Relaxed structures from a DFT study of interstitial H in amorphous In-Ga-Zn oxide (In:Ga:Zn = 1:1:4)

They can include metastable forms and reference structures, such as a clean host or a free molecule. Learned potentials proposed many of the starting structures, and made any amorphous part.

A periodic cell (Ga12HIn12O84Zn48, charge +1), relaxed in r2SCAN:
157
Lattice="12.551 0 0 0 12.551 0 0 0 12.551" pbc="T T T"
O 6.97 9.281 0.068
O 0.58 8.831 0.173
O 0.706 4.559 0.329
O 10.513 6.128 0.437
In 0.206 6.675 0.472
In 7.005 5.915 0.621
O 8.725 11.989 0.589
Zn 1.837 10.209 0.682
O 5.629 11.979 0.69
Zn 3.784 0.055 0.776
Zn 2.133 3.305 0.83
Zn 3.962 5.78 0.845
O 0.078 11.479 0.806
O 5.62 2.361 0.945
O 10.451 2.682 0.872
Zn 9.513 1.134 1.508
O 2.747 1.602 1.483
O 8.012 4.324 1.491
Zn 9.958 4.537 1.5
O 10.022 9.659 1.457
Zn 1.116 0.439 1.557
Zn 9.976 7.702 1.623
Zn 11.991 9.77 1.7
O 5.402 6.477 1.875
O 8.115 7.254 1.902
O 2.701 11.361 1.916
O 3.248 4.382 1.964
Ga 7.003 2.932 2.077
Zn 6.886 8.814 2.066
O 11.955 7.647 2.209
Ga 9.106 11.043 2.196
Zn 6.475 12.382 2.431
O 7.85 1.35 2.561
In 4.226 2.509 2.717
O 7.459 10.665 2.954
O 10.031 12.435 2.983
O 4.91 0.536 3.285
O 10.218 5.086 3.411
O 0.852 0.572 3.515
O 5.951 3.399 3.527
Zn 2.436 4.98 3.538
Zn 8.483 6.221 3.583
O 5.76 8.466 3.629
Ga 5.419 6.62 3.721
O 0.014 10.465 3.663
In 2.032 11.157 3.83
Zn 11.714 12.304 3.885
In 11.64 6.743 4.022
O 9.735 7.548 4.312
Zn 8.918 0.832 4.423
O 2.989 3.131 4.378
O 0.945 5.775 4.44
O 6.901 5.954 4.582
O 3.79 6.136 4.582
O 2.611 9.278 4.642
Zn 4.452 9.351 4.566
Zn 1.883 1.629 4.771
Zn 9.818 3.892 4.887
Zn 7.135 10.504 4.936
Ga 4.747 0.141 5.047
Zn 6.559 2.796 5.239
O 11.679 3.243 5.323
Zn 2.175 7.496 5.329
O 2.914 12.45 5.28
O 8.537 2.472 5.384
Ga 12.215 9.829 5.385
O 10.391 10.084 5.442
O 5.254 10.93 5.394
O 10.868 0.42 5.543
O 0.019 8.035 5.528
Zn 3.904 4.38 5.649
O 8.172 12.014 5.631
Ga 9.332 8.611 5.71
O 5.697 1.274 6.082
In 0.417 4.606 6.1
O 7.575 9.007 6.09
Ga 11.827 1.707 6.357
Zn 7.149 5.411 6.396
O 9.05 4.733 6.543
Zn 9.865 11.596 6.532
O 1.093 1.436 6.617
O 5.609 4.102 6.566
O 0.449 10.901 6.696
O 2.27 4.153 6.85
Zn 7.183 0.425 6.995
Zn 1.918 12.145 6.99
O 2.134 7.26 7.31
O 9.783 7.923 7.32
Zn 4.69 10.666 7.305
Zn 9.146 2.861 7.41
O 4.994 8.764 7.427
O 11.973 5.772 7.522
Zn 9.954 6.054 7.524
Zn 0.187 7.669 7.478
Ga 6.764 8.257 7.599
O 11.07 2.27 7.942
Zn 2.079 2.536 8.021
O 7.095 6.499 8.003
O 6.087 11.821 8.127
Zn 2.269 5.572 8.249
O 8.307 1.266 8.346
Ga 4.92 3.84 8.281
O 3.305 11.72 8.294
O 10.224 11.094 8.389
O 3.926 2.31 8.481
Zn 3.674 7.913 8.541
Zn 12.252 10.815 8.481
O 4.101 5.449 8.77
O 11.969 8.844 8.781
Zn 4.711 0.594 8.939
In 9.801 9.037 9.035
O 7.497 9.139 9.144
O 8.759 3.81 9.233
Zn 9.37 12.53 9.428
O 1.089 1.631 9.477
O 1.227 4.592 9.527
Zn 7.968 5.593 9.521
Ga 6.702 10.815 9.517
Ga 11.844 1.974 9.572
O 9.958 6.246 9.554
Zn 7.388 2.347 9.741
H 9.604 3.802 9.709
O 6.117 3.927 9.709
In 11.848 5.328 9.691
O 2.424 8.81 9.818
O 0.588 11.015 10.248
Zn 5.24 5.783 10.301
In 3 10.849 10.267
O 4.987 7.668 10.361
O 5.737 1.248 10.506
O 5.174 10.679 10.46
O 10.85 0.707 10.566
O 11.241 3.431 10.619
In 0.42 8.843 10.619
O 8.037 11.552 10.56
Zn 6.757 8.233 10.921
O 12.467 6.834 10.957
Ga 2.035 1.562 11.079
O 9.858 8.933 11.09
Zn 2.015 4.953 11.21
O 7.74 6.538 11.275
O 3.029 0.08 11.418
Zn 9.765 6.976 11.4
Zn 3.377 7.993 11.43
O 2.983 3.137 11.493
O 8.017 2.082 11.615
Zn 9.845 2.224 11.553
In 5.136 2.999 11.556
Zn 12.262 12.185 11.602
In 7.028 0.303 11.971
O 5.31 5.037 12.1
Zn 8.801 10.205 12.089
O 3.408 9.763 12.22
O 0.574 1.463 12.265
O 2.539 6.484 12.287
Zn 5.274 10.237 12.379
Zn 12.102 3.112 12.499

A periodic cell (Ga12HIn12O84Zn48, charge +1), relaxed in HSE06:
157
Lattice="12.551 0 0 0 12.551 0 0 0 12.551" pbc="T T T"
O 6.952 9.275 0.062
O 0.573 8.829 0.17
O 0.701 4.568 0.336
O 10.508 6.136 0.432
In 0.193 6.678 0.465
In 7.003 5.907 0.624
O 8.716 11.989 0.588
Zn 1.835 10.22 0.667
O 5.634 11.991 0.674
Zn 3.783 0.059 0.773
Zn 2.136 3.307 0.828
Zn 3.964 5.767 0.85
O 0.088 11.477 0.8
O 5.609 2.375 0.944
O 10.45 2.687 0.863
Zn 9.504 1.142 1.51
O 2.754 1.606 1.485
O 8.002 4.316 1.472
Zn 9.947 4.542 1.507
O 10.013 9.663 1.465
Zn 1.124 0.44 1.556
Zn 9.974 7.703 1.615
Zn 11.98 9.772 1.682
O 5.411 6.458 1.874
O 8.116 7.247 1.903
O 2.699 11.361 1.917
O 3.237 4.379 1.97
Ga 6.994 2.933 2.071
Zn 6.889 8.809 2.065
O 11.954 7.635 2.203
Ga 9.101 11.053 2.191
Zn 6.474 12.389 2.418
O 7.844 1.357 2.556
In 4.225 2.515 2.714
O 7.462 10.67 2.954
O 10.026 12.439 2.981
O 4.911 0.546 3.277
O 10.213 5.092 3.415
O 0.85 0.57 3.509
O 5.947 3.393 3.52
Zn 2.432 4.975 3.551
Zn 8.482 6.24 3.597
O 5.738 8.457 3.605
Ga 5.415 6.616 3.716
O 0.014 10.468 3.672
In 2.023 11.157 3.815
Zn 11.712 12.304 3.881
In 11.643 6.746 4.012
O 9.753 7.533 4.349
Zn 8.922 0.829 4.433
O 2.994 3.125 4.375
O 0.918 5.761 4.436
Zn 4.455 9.371 4.545
O 6.893 5.963 4.586
O 3.787 6.133 4.579
O 2.613 9.289 4.62
Zn 1.886 1.621 4.766
Zn 9.829 3.899 4.901
Zn 7.147 10.509 4.943
Ga 4.747 0.138 5.031
Zn 6.56 2.79 5.23
O 11.69 3.248 5.345
Zn 2.179 7.515 5.336
O 2.916 12.434 5.261
O 8.543 2.474 5.383
Ga 12.226 9.823 5.387
O 5.26 10.934 5.387
O 10.885 0.421 5.545
O 0.027 8.031 5.524
O 10.406 10.067 5.467
O 8.185 12.012 5.643
Zn 3.905 4.377 5.65
Ga 9.343 8.604 5.733
O 5.703 1.262 6.06
In 0.412 4.621 6.104
O 7.583 8.999 6.085
Ga 11.838 1.706 6.361
Zn 7.147 5.413 6.4
Zn 9.883 11.595 6.529
O 1.099 1.423 6.613
O 5.61 4.095 6.57
O 9.052 4.736 6.552
O 0.456 10.882 6.706
O 2.253 4.15 6.843
Zn 7.18 0.424 6.994
Zn 1.927 12.126 6.973
O 2.142 7.262 7.315
Zn 4.701 10.672 7.304
Zn 9.151 2.856 7.416
O 9.762 7.927 7.354
O 5.008 8.774 7.439
O 11.981 5.773 7.53
Zn 9.962 6.055 7.537
Zn 0.193 7.67 7.48
Ga 6.773 8.26 7.599
O 11.075 2.252 7.942
Zn 2.091 2.522 8.007
O 7.098 6.505 8.005
O 6.087 11.827 8.133
Zn 2.28 5.563 8.241
Ga 4.927 3.832 8.285
O 3.303 11.711 8.296
O 8.301 1.265 8.35
O 10.224 11.095 8.397
O 3.936 2.304 8.467
Zn 3.684 7.923 8.546
Zn 12.251 10.798 8.488
O 4.103 5.43 8.771
O 11.966 8.834 8.799
Zn 4.707 0.588 8.956
In 9.801 9.06 9.041
O 7.493 9.149 9.141
O 8.764 3.797 9.239
Zn 9.37 12.534 9.435
O 1.09 1.653 9.484
O 1.226 4.624 9.539
Zn 7.968 5.578 9.52
Ga 6.696 10.816 9.515
Ga 11.846 1.981 9.573
O 9.963 6.202 9.565
H 9.614 3.815 9.698
O 6.115 3.918 9.713
In 11.858 5.337 9.699
Zn 7.388 2.345 9.751
O 2.423 8.82 9.821
Zn 5.225 5.778 10.307
In 2.998 10.851 10.264
O 0.592 11.003 10.253
O 4.978 7.663 10.362
O 5.166 10.684 10.447
O 5.729 1.256 10.524
O 10.857 0.717 10.564
O 11.246 3.439 10.609
In 0.434 8.839 10.62
O 8.024 11.554 10.56
Zn 6.755 8.222 10.911
O 12.463 6.843 10.961
Ga 2.037 1.569 11.08
O 9.818 8.924 11.081
Zn 2.011 4.959 11.225
O 7.723 6.524 11.279
O 3.015 0.078 11.408
Zn 9.75 6.965 11.388
Zn 3.375 8.002 11.434
Zn 9.848 2.244 11.545
O 2.988 3.137 11.495
O 8.025 2.062 11.615
In 5.135 3.002 11.563
Zn 12.275 12.191 11.596
In 7.029 0.303 11.961
O 5.311 5.03 12.101
Zn 8.773 10.2 12.091
O 3.403 9.776 12.21
O 0.582 1.476 12.267
O 2.544 6.491 12.296
Zn 5.271 10.252 12.364
Zn 12.1 3.12 12.491

A periodic cell (Ga12HIn12O84Zn48, net moment 1 μB), relaxed in r2SCAN:
157
Lattice="12.551 0 0 0 12.551 0 0 0 12.551" pbc="T T T"
O 7.003 9.266 0.074
O 0.597 8.761 0.168
O 0.671 4.499 0.338
O 10.505 6.13 0.476
In 0.19 6.622 0.473
In 6.979 5.913 0.64
O 8.658 11.899 0.568
O 10.339 2.828 0.727
Zn 1.86 10.143 0.677
O 5.597 11.924 0.688
Zn 3.769 0.016 0.785
Zn 2.098 3.277 0.844
Zn 3.943 5.742 0.846
O 0.145 11.38 0.823
O 5.544 2.368 0.933
Zn 9.277 1.23 1.074
O 2.723 1.569 1.48
O 7.981 4.32 1.502
O 10.045 9.652 1.534
Zn 1.106 0.401 1.556
Zn 9.945 4.548 1.589
Zn 9.965 7.705 1.654
Zn 12.012 9.706 1.747
O 5.376 6.423 1.901
O 8.104 7.235 1.925
O 2.701 11.31 1.923
O 3.207 4.361 1.969
Ga 6.951 2.922 2.053
Zn 6.934 8.842 2.075
O 11.973 7.62 2.227
Ga 9.136 11.088 2.201
O 7.792 1.315 2.419
Zn 6.457 12.354 2.41
In 4.189 2.484 2.715
O 10.041 12.527 2.884
O 7.485 10.669 2.969
O 4.895 0.514 3.286
O 0.851 0.556 3.511
O 5.898 3.401 3.503
Zn 2.43 4.981 3.546
O 10.207 5.086 3.493
Zn 8.478 6.214 3.609
O 5.784 8.44 3.618
Ga 5.434 6.595 3.738
O 0.004 10.474 3.686
In 2.019 11.15 3.841
Zn 11.675 12.334 3.85
In 11.634 6.746 4.05
Zn 8.885 0.856 4.263
O 9.728 7.574 4.287
O 2.962 3.115 4.378
O 0.95 5.786 4.459
Zn 4.465 9.342 4.518
O 6.913 5.941 4.633
O 3.8 6.118 4.587
O 2.625 9.261 4.614
Zn 1.864 1.611 4.791
Zn 9.801 3.826 4.954
Zn 7.153 10.535 4.954
Ga 4.745 0.127 5.053
O 8.465 2.483 5.149
Zn 6.545 2.783 5.203
O 11.688 3.232 5.327
Zn 2.166 7.498 5.321
O 2.909 12.435 5.292
Ga 12.198 9.859 5.414
O 10.375 10.111 5.433
O 5.253 10.911 5.38
O 0.004 8.058 5.532
O 10.902 0.412 5.559
Zn 3.904 4.356 5.637
O 8.179 12.07 5.587
Ga 9.331 8.632 5.691
O 5.686 1.268 6.086
In 0.431 4.586 6.104
O 7.579 9.014 6.098
Ga 11.824 1.708 6.385
Zn 7.159 5.34 6.437
Zn 9.846 11.631 6.526
O 1.099 1.438 6.638
O 5.6 4.082 6.565
O 9.045 4.596 6.705
O 0.456 10.885 6.743
O 2.288 4.146 6.849
Zn 7.234 0.494 6.982
Zn 1.916 12.147 7.017
O 2.127 7.259 7.287
O 9.813 7.906 7.276
Zn 4.717 10.643 7.294
O 5.025 8.738 7.439
O 11.965 5.762 7.5
Zn 9.942 6.048 7.518
Zn 0.179 7.661 7.472
Ga 6.79 8.211 7.597
Zn 9.274 2.989 7.851
O 11.165 2.345 7.985
O 7.156 6.46 8.025
Zn 2.065 2.562 8.071
O 6.125 11.823 8.09
Zn 2.282 5.583 8.233
Ga 4.904 3.853 8.279
O 3.335 11.7 8.287
O 8.342 1.292 8.372
O 10.206 11.048 8.365
O 3.929 2.314 8.486
Zn 3.72 7.842 8.53
Zn 12.238 10.811 8.536
O 4.134 5.515 8.731
O 11.976 8.819 8.802
Zn 4.731 0.591 8.898
In 9.812 8.996 9.018
O 7.513 9.107 9.128
O 1.133 1.585 9.494
O 1.258 4.576 9.479
O 9.977 6.27 9.533
Ga 6.714 10.782 9.47
Zn 9.401 12.521 9.459
Ga 11.88 1.919 9.628
Zn 8.037 5.491 9.555
O 8.791 3.721 9.658
O 6.061 3.916 9.732
In 11.838 5.263 9.656
Zn 7.377 2.318 9.826
O 2.481 8.738 9.806
Zn 5.299 5.778 10.295
In 3.01 10.814 10.258
O 0.682 10.943 10.262
O 10.964 0.56 10.432
O 5.061 7.659 10.401
O 5.764 1.258 10.489
O 5.2 10.707 10.455
O 8.039 11.52 10.516
In 0.484 8.768 10.607
O 11.432 3.42 10.655
O 12.477 6.763 10.945
Zn 6.851 8.211 10.938
Ga 2.012 1.479 11.115
O 9.773 8.838 11.073
Zn 1.953 4.909 11.211
Zn 9.576 3.061 11.338
O 7.755 6.479 11.3
O 3.074 0.045 11.424
Zn 9.771 6.903 11.409
Zn 3.418 7.931 11.425
O 2.929 3.09 11.505
In 5.067 2.989 11.552
Zn 12.115 12.041 11.63
O 8.137 1.892 11.805
H 10.794 10.941 11.817
In 6.969 0.199 11.918
O 5.291 5.025 12.105
Zn 8.921 10.237 12.061
O 3.425 9.712 12.207
O 0.542 1.328 12.288
O 2.531 6.439 12.274
Zn 5.293 10.169 12.358
Zn 12.081 2.983 12.522

A periodic cell (Ga12HIn12O84Zn48, net moment 1 μB), relaxed in HSE06:
157
Lattice="12.551 0 0 0 12.551 0 0 0 12.551" pbc="T T T"
O 0.517 8.811 0.108
O 6.924 9.245 0.07
O 0.678 4.544 0.367
In 0.18 6.666 0.502
O 10.49 6.172 0.558
Zn 1.809 10.188 0.626
O 8.654 11.958 0.586
O 10.341 2.861 0.738
In 6.968 5.932 0.654
O 5.606 11.95 0.669
Zn 3.756 0.018 0.773
O 0.107 11.43 0.787
O 5.572 2.37 0.928
Zn 2.093 3.268 0.851
Zn 3.933 5.753 0.859
Zn 9.331 1.252 1.147
Zn 1.097 0.419 1.548
O 2.746 1.568 1.489
O 7.97 4.342 1.498
O 10.03 9.698 1.461
Zn 9.935 4.566 1.634
Zn 9.954 7.759 1.772
Zn 12.002 9.765 1.752
O 5.37 6.445 1.905
O 8.077 7.259 1.922
O 2.706 11.295 1.901
O 3.217 4.351 1.96
Ga 6.958 2.94 2.062
Zn 6.911 8.841 2.124
O 12.005 7.676 2.24
Ga 9.147 11.121 2.198
O 7.802 1.34 2.424
Zn 6.469 12.378 2.4
In 4.2 2.487 2.712
O 10.051 0 2.892
O 7.503 10.681 2.966
O 4.919 0.531 3.296
O 0.852 0.564 3.497
O 5.896 3.406 3.499
Zn 2.432 4.965 3.54
O 10.19 5.105 3.536
Zn 8.464 6.228 3.609
O 5.747 8.446 3.637
Ga 5.421 6.603 3.744
O 0.009 10.495 3.68
In 2.024 11.155 3.802
Zn 11.684 12.351 3.876
In 11.646 6.747 4.028
O 9.741 7.651 4.155
Zn 8.901 0.852 4.302
O 2.973 3.107 4.373
O 0.941 5.773 4.443
Zn 4.449 9.371 4.54
O 6.906 5.97 4.64
O 3.792 6.114 4.585
O 2.609 9.28 4.607
Zn 1.867 1.605 4.78
Zn 9.805 3.817 4.985
Zn 7.162 10.562 4.964
Ga 4.749 0.132 5.053
O 8.458 2.484 5.149
Zn 6.537 2.771 5.197
Zn 2.172 7.492 5.295
O 2.916 12.419 5.262
O 11.69 3.216 5.355
Ga 12.218 9.851 5.395
O 10.399 10.117 5.417
O 5.265 10.924 5.389
O -0.001 8.05 5.511
O 10.911 0.399 5.587
Zn 3.887 4.359 5.643
Ga 9.35 8.64 5.615
O 8.197 12.072 5.622
O 5.697 1.255 6.095
In 0.414 4.601 6.09
O 7.617 9.031 6.088
Ga 11.83 1.698 6.407
Zn 7.144 5.336 6.437
Zn 9.865 11.601 6.546
O 1.099 1.391 6.625
O 5.594 4.074 6.561
O 9.026 4.585 6.725
O 0.455 10.849 6.752
O 2.251 4.121 6.852
Zn 7.254 0.511 7.006
Zn 1.928 12.094 6.977
O 9.852 7.88 7.173
O 2.139 7.246 7.266
Zn 4.752 10.658 7.308
Zn 0.191 7.643 7.438
O 11.961 5.744 7.527
Zn 9.961 6.032 7.48
O 5.075 8.76 7.46
Ga 6.833 8.237 7.584
Zn 9.292 2.999 7.896
O 11.159 2.307 8.006
Zn 2.085 2.493 8.009
O 7.167 6.489 8.006
O 6.162 11.822 8.116
Zn 2.279 5.56 8.221
Ga 4.904 3.836 8.269
O 3.35 11.702 8.276
O 8.355 1.299 8.424
O 10.181 10.981 8.401
O 3.937 2.3 8.47
Zn 3.752 7.807 8.484
Zn 12.215 10.778 8.531
O 4.138 5.5 8.693
O 11.978 8.778 8.813
Zn 4.749 0.592 8.909
In 9.842 8.882 8.962
O 7.59 9.096 9.16
O 1.133 1.651 9.505
Zn 8.038 5.567 9.538
O 9.952 6.466 9.516
Ga 6.741 10.778 9.486
Zn 9.42 12.498 9.494
O 1.241 4.717 9.553
Ga 11.873 1.928 9.655
O 8.811 3.817 9.67
O 6.048 3.91 9.73
In 11.819 5.317 9.669
Zn 7.393 2.364 9.838
O 2.522 8.735 9.762
In 3.019 10.823 10.225
O 0.694 10.902 10.238
Zn 5.247 5.74 10.287
O 11.016 0.513 10.444
O 5.03 7.619 10.372
O 5.202 10.636 10.416
O 5.751 1.273 10.51
O 11.415 3.456 10.643
In 0.589 8.715 10.553
O 8.018 11.525 10.575
Zn 6.769 8.185 10.919
O 12.309 6.828 11.003
Ga 2.051 1.537 11.098
O 9.841 8.966 11.184
Zn 1.957 4.933 11.273
O 7.776 6.527 11.325
O 3.049 0.052 11.398
Zn 9.563 3.132 11.364
Zn 3.43 7.954 11.419
O 2.964 3.127 11.513
Zn 9.777 6.806 11.457
In 5.085 3.008 11.569
H 10.679 9.17 11.619
Zn 12.304 12.113 11.572
O 8.132 1.95 11.757
In 6.972 0.291 11.948
O 5.296 5.044 12.111
Zn 8.596 10.253 12.139
O 3.383 9.745 12.165
O 0.6 1.435 12.296
O 2.513 6.501 12.303
Zn 5.244 10.226 12.344
Zn 12.075 3.05 12.515

A periodic cell (Ga12HIn12O84Zn48, charge -1), relaxed in r2SCAN:
157
Lattice="12.551 0 0 0 12.551 0 0 0 12.551" pbc="T T T"
Zn 12.019 3.183 0.002
O 0.567 8.82 0.159
O 6.455 8.729 0.276
O 0.689 4.629 0.368
O 10.464 6.18 0.485
In 0.159 6.697 0.478
O 8.696 11.892 0.518
O 10.279 2.891 0.711
In 6.881 6.066 0.679
Zn 1.861 10.191 0.655
O 5.628 11.89 0.68
Zn 2.041 3.193 0.836
O 0.2 11.468 0.764
Zn 3.78 12.525 0.808
O 5.556 2.397 0.944
Zn 3.873 5.746 0.887
Zn 9.231 1.252 0.991
O 10.095 9.695 1.431
Zn 1.07 0.473 1.536
O 2.784 1.505 1.539
O 7.909 4.403 1.485
Zn 9.855 4.608 1.579
Zn 9.93 7.762 1.669
Zn 12.051 9.767 1.725
O 2.851 11.171 1.943
O 3.131 4.316 1.964
O 5.298 6.312 2.019
O 8.094 7.266 2.006
Ga 6.955 2.965 2.056
O 11.95 7.654 2.239
Zn 6.76 8.784 2.201
Ga 9.111 11.067 2.153
O 7.811 1.344 2.396
Zn 6.473 12.372 2.387
In 4.2 2.489 2.72
O 7.468 10.645 2.934
O 10.033 12.463 2.906
O 4.948 0.53 3.304
O 0.864 0.52 3.499
O 5.902 3.397 3.524
O 10.194 5.065 3.496
Zn 2.413 4.931 3.571
Zn 8.459 6.21 3.637
O 0.058 10.448 3.654
Ga 5.39 6.532 3.829
O 5.692 8.372 3.776
In 2.102 11.081 3.816
Zn 11.69 12.301 3.84
In 11.625 6.713 4.029
Zn 8.893 0.847 4.235
O 9.74 7.55 4.3
O 2.966 3.08 4.408
O 0.925 5.75 4.468
O 6.909 5.886 4.663
O 3.753 6.053 4.663
O 2.632 9.239 4.742
Zn 1.871 1.562 4.777
Zn 4.496 9.19 4.948
Zn 7.167 10.539 4.917
Zn 9.808 3.804 4.954
Ga 4.767 0.119 5.056
O 8.471 2.462 5.149
Zn 6.547 2.772 5.214
Zn 2.12 7.457 5.336
O 2.931 12.403 5.277
O 11.696 3.217 5.356
Ga 12.238 9.829 5.377
O 10.414 10.108 5.397
O 5.298 10.928 5.418
O 12.531 8.023 5.535
O 10.938 0.395 5.56
O 8.199 12.061 5.576
Zn 3.877 4.3 5.69
Ga 9.371 8.634 5.688
O 7.602 8.992 6.011
O 5.688 1.268 6.108
In 0.409 4.595 6.147
Ga 11.848 1.686 6.405
Zn 7.17 5.298 6.452
Zn 9.869 11.612 6.507
O 1.121 1.389 6.646
O 5.595 4.069 6.594
O 9.063 4.584 6.708
O 0.477 10.834 6.73
O 2.255 4.123 6.898
Zn 7.262 0.492 6.965
Zn 1.934 12.088 6.99
O 4.988 8.723 7.215
O 2.079 7.222 7.298
O 9.839 7.93 7.287
Zn 4.758 10.683 7.325
O 11.931 5.763 7.529
Zn 9.904 6.066 7.535
Zn 0.132 7.666 7.489
Ga 6.78 8.216 7.503
Zn 9.312 2.982 7.847
O 11.195 2.323 8.008
O 7.173 6.48 7.983
Zn 2.078 2.506 8.061
O 6.136 11.867 8.111
Ga 4.907 3.9 8.317
Zn 2.272 5.573 8.28
O 3.37 11.733 8.277
O 8.371 1.293 8.353
O 10.223 11.04 8.352
O 3.94 2.353 8.502
Zn 3.772 7.803 8.46
Zn 12.231 10.768 8.508
O 4.144 5.569 8.739
Zn 4.766 0.644 8.883
O 11.932 8.803 8.862
O 7.486 9.178 8.949
In 9.758 8.985 9.063
Zn 9.476 0.007 9.435
O 1.146 1.631 9.54
Zn 7.988 5.458 9.537
O 9.94 6.291 9.547
Ga 6.76 10.803 9.464
O 8.788 3.707 9.634
O 1.242 4.646 9.561
Ga 11.895 1.958 9.682
O 6.084 3.968 9.748
In 11.825 5.325 9.69
O 2.561 8.747 9.718
Zn 7.381 2.308 9.809
O 5.173 7.754 10.247
O 0.787 10.932 10.162
In 3.053 10.866 10.239
Zn 5.348 5.862 10.324
O 11.012 0.584 10.483
O 5.77 1.306 10.488
O 5.29 10.805 10.528
O 8.111 11.551 10.464
In 0.613 8.771 10.577
O 11.401 3.477 10.659
O 12.421 6.85 10.96
Zn 7.022 8.249 10.969
O 9.124 8.728 11.052
Ga 2.035 1.548 11.153
H 10.956 10.541 11.228
Zn 9.54 3.088 11.332
Zn 1.994 4.96 11.273
O 7.669 6.349 11.289
Zn 3.556 7.961 11.337
O 3.056 0.083 11.449
Zn 9.647 6.853 11.434
O 2.98 3.149 11.519
Zn 12.075 11.805 11.517
In 5.103 3.051 11.579
O 8.14 1.854 11.786
In 6.956 0.14 11.856
Zn 9.467 10.462 11.921
O 5.228 5.098 12.116
O 3.354 9.755 12.094
O 2.582 6.545 12.24
Zn 5.237 10.111 12.408
O 0.678 1.677 12.451

A periodic cell (Ga12HIn12O84Zn48, charge -1), relaxed in HSE06:
157
Lattice="12.551 0 0 0 12.551 0 0 0 12.551" pbc="T T T"
O 0.565 8.815 0.158
O 6.476 8.787 0.263
O 0.683 4.651 0.378
O 10.455 6.187 0.484
In 0.138 6.702 0.476
O 8.698 11.894 0.517
Zn 1.858 10.201 0.639
O 10.288 2.901 0.711
In 6.897 6.029 0.685
O 5.631 11.912 0.658
Zn 2.045 3.197 0.833
O 0.198 11.47 0.756
Zn 3.777 12.529 0.796
O 5.555 2.408 0.942
Zn 3.886 5.735 0.892
Zn 9.233 1.261 0.992
O 10.082 9.698 1.433
Zn 1.077 0.476 1.53
O 2.795 1.508 1.537
O 7.913 4.382 1.484
Zn 9.859 4.61 1.593
Zn 9.922 7.762 1.663
Zn 12.039 9.77 1.711
O 2.837 11.18 1.94
O 3.128 4.315 1.965
O 5.32 6.318 2.009
O 8.091 7.254 2.003
Ga 6.95 2.955 2.057
O 11.943 7.648 2.236
Zn 6.755 8.774 2.184
Ga 9.103 11.075 2.151
O 7.807 1.339 2.386
Zn 6.464 12.37 2.375
In 4.199 2.492 2.714
O 7.47 10.653 2.936
O 10.029 12.459 2.91
O 4.948 0.536 3.298
O 0.862 0.521 3.49
O 5.895 3.39 3.513
O 10.199 5.074 3.504
Zn 2.412 4.926 3.577
Zn 8.459 6.225 3.651
O 0.054 10.451 3.66
Ga 5.392 6.529 3.82
O 5.685 8.366 3.759
In 2.088 11.084 3.799
Zn 11.689 12.308 3.843
In 11.626 6.717 4.021
Zn 8.881 0.846 4.231
O 9.75 7.539 4.333
O 2.97 3.076 4.403
O 0.906 5.742 4.464
O 6.903 5.889 4.667
O 3.755 6.049 4.65
O 2.631 9.246 4.712
Zn 1.875 1.555 4.771
Zn 4.495 9.217 4.902
Zn 7.177 10.541 4.923
Ga 4.766 0.116 5.042
Zn 9.818 3.81 4.969
O 8.472 2.473 5.119
Zn 6.547 2.771 5.202
Zn 2.121 7.471 5.339
O 2.931 12.388 5.256
O 11.708 3.224 5.38
Ga 12.242 9.823 5.375
O 10.422 10.09 5.421
O 5.3 10.931 5.415
O 12.533 8.02 5.529
O 10.963 0.394 5.57
O 8.206 12.064 5.583
Zn 3.879 4.3 5.688
Ga 9.374 8.626 5.71
O 7.606 8.988 6.015
O 5.695 1.26 6.082
In 0.41 4.61 6.146
Ga 11.861 1.689 6.412
Zn 7.165 5.304 6.461
Zn 9.882 11.616 6.497
O 1.129 1.378 6.642
O 5.594 4.064 6.601
O 9.064 4.584 6.72
O 0.483 10.816 6.731
O 2.242 4.119 6.892
Zn 7.253 0.49 6.966
Zn 1.94 12.072 6.971
O 4.999 8.73 7.24
O 2.086 7.223 7.296
O 9.811 7.929 7.317
Zn 4.763 10.684 7.327
O 11.944 5.761 7.535
Zn 0.142 7.664 7.488
Ga 6.786 8.222 7.514
Zn 9.919 6.062 7.552
Zn 9.319 2.983 7.869
O 11.196 2.304 8.013
Zn 2.093 2.488 8.047
O 7.171 6.486 7.992
O 6.131 11.873 8.114
Ga 4.91 3.888 8.321
Zn 2.284 5.566 8.269
O 3.36 11.718 8.28
O 8.365 1.292 8.356
O 10.222 11.045 8.354
O 3.95 2.339 8.492
Zn 3.781 7.811 8.477
Zn 12.23 10.748 8.504
O 4.146 5.55 8.742
Zn 4.754 0.625 8.919
O 11.925 8.792 8.868
O 7.483 9.194 8.951
In 9.753 9.02 9.058
Zn 9.473 0.008 9.445
O 1.147 1.654 9.548
Zn 7.993 5.455 9.547
Ga 6.749 10.809 9.464
O 8.776 3.697 9.647
O 1.247 4.686 9.576
O 9.95 6.234 9.556
Ga 11.898 1.959 9.684
In 11.841 5.329 9.699
O 2.543 8.742 9.729
Zn 7.377 2.303 9.814
O 6.073 3.953 9.756
O 0.782 10.914 10.162
In 3.034 10.859 10.233
Zn 5.331 5.849 10.331
O 5.161 7.74 10.258
O 11.02 0.586 10.482
O 5.769 1.307 10.512
O 5.262 10.801 10.494
O 8.093 11.556 10.469
In 0.602 8.765 10.58
O 11.408 3.478 10.65
O 12.395 6.861 10.972
Zn 7.014 8.236 10.979
O 9.138 8.724 11.028
Ga 2.036 1.559 11.156
H 10.942 10.532 11.207
Zn 9.546 3.094 11.336
Zn 1.996 4.97 11.289
O 7.67 6.348 11.304
Zn 3.545 7.972 11.345
O 3.036 0.08 11.435
Zn 9.656 6.854 11.416
O 2.988 3.151 11.52
Zn 12.073 11.794 11.507
In 5.101 3.05 11.585
O 8.154 1.845 11.787
In 6.972 0.152 11.861
Zn 9.451 10.445 11.932
O 5.243 5.085 12.122
O 3.351 9.771 12.085
O 2.598 6.547 12.25
Zn 5.234 10.137 12.38
O 0.697 1.707 12.464
Zn 12.023 3.2 12.543
